Relaxed structures: NiB

In NiB, one B atom in 16 was replaced by Al, Cl or Ga. All runs used one cell of 32 atoms, in which the atoms and the lattice relaxed.

NiB (C2/c), relaxed in r2SCAN:
{"group": "C2/c", "cell": {"a": 4.155, "b": 4.156, "c": 7.618, "beta": 105.78}, "sites": [["B", "8f", 0.1593, 0.125, 0.0686], ["Ni", "8f", 0.1986, 0.3748, 0.6472]]}

NiB (C2/c), relaxed in PBEsol:
{"group": "C2/c", "cell": {"a": 4.144, "b": 4.144, "c": 7.606, "beta": 105.77}, "sites": [["B", "8f", 0.1594, 0.125, 0.0689], ["Ni", "8f", 0.1986, 0.3749, 0.6472]]}

NiB (C2/c), relaxed in HSE06:
{"group": "C2/c", "cell": {"a": 4.122, "b": 4.123, "c": 7.665, "beta": 105.53}, "sites": [["B", "8f", 0.1596, 0.125, 0.0694], ["Ni", "8f", 0.1986, 0.3747, 0.6473]]}

Al substituting for B in NiB (C2/c), 1 in 16, relaxed in r2SCAN:
32
Lattice="-0.0005 -5.87 -0.0005 6.0001 0.0005 -0.0008 -1.5012 -1.467 7.4644" pbc="T T T"
Ni 1.49 -5.861 0.784
Ni 4.513 -5.909 0.767
Ni 1.501 -2.941 0.778
Ni 4.5 -2.895 0.764
B 0.031 -4.395 1.337
B 2.967 -4.405 1.346
B -0.002 -1.475 1.365
B 3.004 -1.464 1.371
B 0.012 -5.872 2.361
B 2.987 -5.871 2.363
B 0.012 -2.932 2.368
B 2.987 -2.933 2.365
Ni 4.503 -4.405 2.72
Ni 1.498 -1.465 2.874
Ni 1.496 -4.405 2.966
Ni 4.5 -1.464 2.972
Ni 0.132 -5.979 4.477
Ni 2.863 -5.979 4.476
Ni 0.133 -2.827 4.473
Ni 2.86 -2.829 4.476
Al 4.498 -4.403 4.908
B 1.497 -4.403 5.092
B 4.498 -1.465 5.088
B 1.499 -1.466 5.192
B -0.031 -1.469 6.145
B 3.03 -1.47 6.142
B 0.135 -4.398 6.228
B 2.86 -4.398 6.223
Ni 4.5 -5.891 6.737
Ni 4.511 -2.913 6.732
Ni 1.499 -5.899 6.761
Ni 1.492 -2.902 6.757

Al substituting for B in NiB (C2/c), 1 in 16, relaxed in PBEsol:
32
Lattice="-0.0003 -5.8527 -0.0003 5.9819 0.0002 -0.001 -1.4968 -1.4628 7.4571" pbc="T T T"
Ni 4.501 -5.893 0.766
Ni 1.484 -5.844 0.783
Ni 1.499 -2.933 0.779
Ni 4.483 -2.885 0.764
B 0.032 -4.382 1.333
B 2.958 -4.393 1.342
B -0.001 -1.47 1.361
B 2.994 -1.459 1.368
B 0.013 -5.856 2.362
B 2.978 -5.854 2.364
B 0.013 -2.923 2.369
B 2.978 -2.925 2.367
Ni 4.49 -4.392 2.707
Ni 1.493 -1.461 2.869
Ni 1.491 -4.392 2.964
Ni 4.487 -1.46 2.971
Ni 0.136 -5.964 4.475
Ni 2.851 -5.965 4.473
Ni 0.136 -2.816 4.47
Ni 2.848 -2.817 4.473
Al 4.484 -4.39 4.89
B 1.493 -4.391 5.085
B 4.484 -1.461 5.084
B 1.494 -1.462 5.193
B -0.034 -1.464 6.143
B 3.023 -1.467 6.139
B 0.13 -4.386 6.221
B 2.856 -4.384 6.215
Ni 4.486 -5.866 6.731
Ni 4.497 -2.913 6.727
Ni 1.496 -5.883 6.755
Ni 1.486 -2.893 6.751

Al substituting for B in NiB (C2/c), 1 in 16, relaxed in HSE06:
32
Lattice="-0.0002 -5.8574 -0.0017 5.9166 0.0001 -0.0019 -1.4815 -1.4623 7.5252" pbc="T T T"
Ni 4.459 -5.886 0.774
Ni 1.461 -5.848 0.787
Ni 1.48 -2.931 0.777
Ni 4.434 -2.898 0.765
B 0.031 -4.38 1.344
B 2.925 -4.397 1.351
B -0.007 -1.477 1.375
B 2.966 -1.46 1.377
B 0.016 -5.858 2.381
B 2.942 -5.857 2.378
B 0.018 -2.93 2.392
B 2.938 -2.93 2.386
Ni 4.439 -4.398 2.758
Ni 1.479 -1.46 2.877
Ni 1.477 -4.398 2.996
Ni 4.434 -1.466 2.979
Ni 0.121 -5.983 4.503
Ni 2.832 -5.98 4.505
Ni 0.131 -2.806 4.502
Ni 2.822 -2.809 4.507
Al 4.438 -4.388 4.944
B 1.474 -4.395 5.13
B 4.435 -1.464 5.118
B 1.477 -1.459 5.231
B -0.045 -1.467 6.204
B 3 -1.464 6.2
B 0.152 -4.38 6.299
B 2.802 -4.391 6.291
Ni 1.476 -5.898 6.82
Ni 4.436 -5.865 6.788
Ni 1.473 -2.876 6.819
Ni 4.442 -2.915 6.786

Cl substituting for B in NiB (C2/c), 1 in 16, relaxed in r2SCAN:
32
Lattice="-0.0083 -6.0345 0.0639 5.9414 0.0085 0.0061 -1.4796 -1.5905 7.4757" pbc="T T T"
Ni 1.509 -3.04 0.77
Ni 4.434 -2.949 0.758
Ni 4.423 -6.12 0.887
Ni 1.51 -6.036 0.87
B 0.062 -4.528 1.395
B 2.915 -4.544 1.43
B 0.009 -1.522 1.366
B 2.965 -1.508 1.391
B 0.009 -6.036 2.408
B 0.052 -3.014 2.371
B 2.923 -3.017 2.376
B 2.951 -6.03 2.452
Ni 4.48 -4.446 2.682
Ni 1.475 -1.495 2.85
Ni 1.461 -4.567 3.048
Ni 4.462 -1.515 2.953
Ni 0.154 -2.86 4.482
Ni 2.806 -2.855 4.475
Ni 0.136 -6.251 4.626
Ni 2.819 -6.262 4.615
Cl 4.416 -4.542 4.846
B 1.473 -4.585 5.138
B 4.459 -1.562 5.101
B 1.487 -1.568 5.201
B -0.057 -1.589 6.191
B 3.042 -1.606 6.194
B 0.173 -4.655 6.279
B 2.788 -4.652 6.266
Ni 1.479 -3.053 6.74
Ni 1.502 -6.215 6.85
Ni 4.502 -3.044 6.825
Ni 4.442 -6.197 6.892

Cl substituting for B in NiB (C2/c), 1 in 16, relaxed in PBEsol:
32
Lattice="-0.0046 -6.0045 0.064 5.914 0.0048 0.0021 -1.4768 -1.5819 7.4576" pbc="T T T"
Ni 1.5 -3.014 0.768
Ni 4.415 -2.932 0.756
Ni 4.407 -6.071 0.885
Ni 1.5 -6.003 0.862
B 0.063 -4.507 1.391
B 2.902 -4.516 1.414
B 0.007 -1.505 1.363
B 2.951 -1.495 1.386
B 0.006 -6.002 2.412
B 2.944 -5.995 2.45
B 0.06 -2.994 2.367
B 2.903 -2.998 2.374
Ni 4.454 -4.393 2.679
Ni 1.471 -1.493 2.853
Ni 1.462 -4.546 3.04
Ni 4.439 -1.526 2.95
Ni 0.147 -2.873 4.484
Ni 2.802 -2.873 4.486
Ni 0.137 -6.231 4.607
Ni 2.81 -6.241 4.601
Cl 4.411 -4.59 4.804
B 1.471 -4.566 5.121
B 4.435 -1.578 5.09
B 1.478 -1.572 5.2
B 0.136 -4.611 6.239
B 2.814 -4.603 6.231
B -0.059 -1.585 6.18
B 3.019 -1.598 6.183
Ni 1.467 -3.044 6.735
Ni 1.49 -6.152 6.817
Ni 4.461 -3.05 6.791
Ni 4.419 -6.149 6.862

Cl substituting for B in NiB (C2/c), 1 in 16, relaxed in HSE06:
32
Lattice="-0.0101 -6.0285 0.0458 5.8434 0.0103 -0.0084 -1.4739 -1.5665 7.512" pbc="T T T"
Ni 1.491 -3.032 0.733
Ni 4.337 -2.964 0.75
Ni 1.5 -6.016 0.844
Ni 4.312 -6.093 0.875
B 0.033 -4.513 1.395
B 2.881 -4.529 1.409
B 0.001 -1.523 1.362
B 2.905 -1.506 1.383
B 0.014 -6.025 2.372
B 2.885 -6.015 2.441
B 0.058 -3.016 2.367
B 2.86 -3.018 2.375
Ni 4.391 -4.46 2.765
Ni 1.448 -1.498 2.838
Ni 4.379 -1.514 2.93
Ni 1.446 -4.548 3.052
Ni 0.122 -2.845 4.49
Ni 2.783 -2.842 4.491
Ni 0.107 -6.242 4.584
Ni 2.786 -6.246 4.586
Cl 4.376 -4.541 4.974
B 4.37 -1.547 5.101
B 1.454 -4.563 5.16
B 1.451 -1.545 5.186
B -0.077 -1.556 6.216
B 2.967 -1.576 6.218
B 0.121 -4.602 6.258
B 2.764 -4.612 6.282
Ni 1.432 -3.019 6.743
Ni 1.447 -6.169 6.826
Ni 4.324 -6.19 6.922
Ni 4.382 -2.987 6.864

Ga substituting for B in NiB (C2/c), 1 in 16, relaxed in r2SCAN:
32
Lattice="-0.0009 -5.895 0.0001 5.9899 0.0009 -0.0003 -1.4981 -1.4741 7.4616" pbc="T T T"
Ni 1.495 -5.887 0.788
Ni 4.496 -5.931 0.775
Ni 1.5 -2.953 0.773
Ni 4.49 -2.909 0.762
B 0.031 -4.414 1.343
B 2.963 -4.423 1.347
B -0.002 -1.48 1.365
B 2.997 -1.471 1.368
B 0.013 -5.897 2.36
B 2.981 -5.896 2.361
B 0.014 -2.945 2.365
B 2.98 -2.945 2.361
Ni 4.494 -4.421 2.723
Ni 1.496 -1.472 2.874
Ni 1.494 -4.423 2.965
Ni 4.492 -1.472 2.961
Ni 0.128 -6.011 4.472
Ni 2.862 -6.011 4.47
Ni 0.129 -2.834 4.467
Ni 2.86 -2.835 4.469
Ga 4.49 -4.422 4.933
B 1.496 -4.423 5.091
B 4.491 -1.473 5.084
B 1.497 -1.474 5.171
B -0.03 -1.476 6.142
B 3.025 -1.477 6.139
B 0.142 -4.416 6.228
B 2.848 -4.419 6.223
Ni 1.491 -2.907 6.748
Ni 4.503 -2.901 6.749
Ni 1.496 -5.933 6.752
Ni 4.492 -5.94 6.754

Ga substituting for B in NiB (C2/c), 1 in 16, relaxed in PBEsol:
32
Lattice="-0.0007 -5.8758 0.0003 5.9696 0.0006 -0.0003 -1.4929 -1.4695 7.4549" pbc="T T T"
Ni 1.488 -5.868 0.787
Ni 4.483 -5.912 0.774
Ni 1.497 -2.943 0.775
Ni 4.472 -2.9 0.764
B 0.031 -4.4 1.34
B 2.953 -4.409 1.343
B -0.001 -1.475 1.362
B 2.987 -1.466 1.365
B 0.013 -5.879 2.361
B 2.971 -5.877 2.362
B 0.014 -2.935 2.365
B 2.97 -2.936 2.362
Ni 4.48 -4.406 2.718
Ni 1.491 -1.467 2.87
Ni 1.489 -4.409 2.963
Ni 4.477 -1.467 2.96
Ni 0.13 -5.992 4.468
Ni 2.851 -5.992 4.466
Ni 0.13 -2.825 4.462
Ni 2.849 -2.826 4.465
Ga 4.475 -4.408 4.923
B 1.491 -4.409 5.083
B 4.476 -1.468 5.08
B 1.492 -1.469 5.167
B -0.031 -1.471 6.138
B 3.016 -1.473 6.135
B 0.139 -4.403 6.223
B 2.842 -4.404 6.218
Ni 1.492 -5.916 6.745
Ni 4.476 -5.913 6.748
Ni 1.486 -2.896 6.742
Ni 4.488 -2.9 6.744

Ga substituting for B in NiB (C2/c), 1 in 16, relaxed in HSE06:
32
Lattice="-0.0007 -5.8768 -0.0005 5.9099 0.0006 -0.002 -1.4801 -1.4686 7.528" pbc="T T T"
Ni 1.467 -5.868 0.792
Ni 4.444 -5.906 0.782
Ni 1.481 -2.941 0.773
Ni 4.425 -2.908 0.764
B 0.03 -4.395 1.349
B 2.922 -4.41 1.353
B -0.006 -1.481 1.375
B 2.96 -1.465 1.377
B 0.017 -5.876 2.379
B 2.936 -5.875 2.379
B 0.02 -2.939 2.39
B 2.933 -2.939 2.385
Ni 4.434 -4.41 2.756
Ni 1.476 -1.468 2.878
Ni 1.475 -4.411 2.998
Ni 4.431 -1.469 2.971
Ni 0.124 -6.009 4.502
Ni 2.826 -6.008 4.503
Ni 0.127 -2.811 4.5
Ni 2.823 -2.811 4.503
Ga 4.431 -4.408 4.969
B 1.474 -4.409 5.133
B 4.43 -1.468 5.118
B 1.475 -1.467 5.216
B -0.044 -1.472 6.205
B 2.995 -1.47 6.202
B 0.159 -4.396 6.307
B 2.791 -4.406 6.3
Ni 1.473 -5.926 6.818
Ni 4.429 -5.908 6.812
Ni 1.47 -2.881 6.815
Ni 4.437 -2.905 6.807
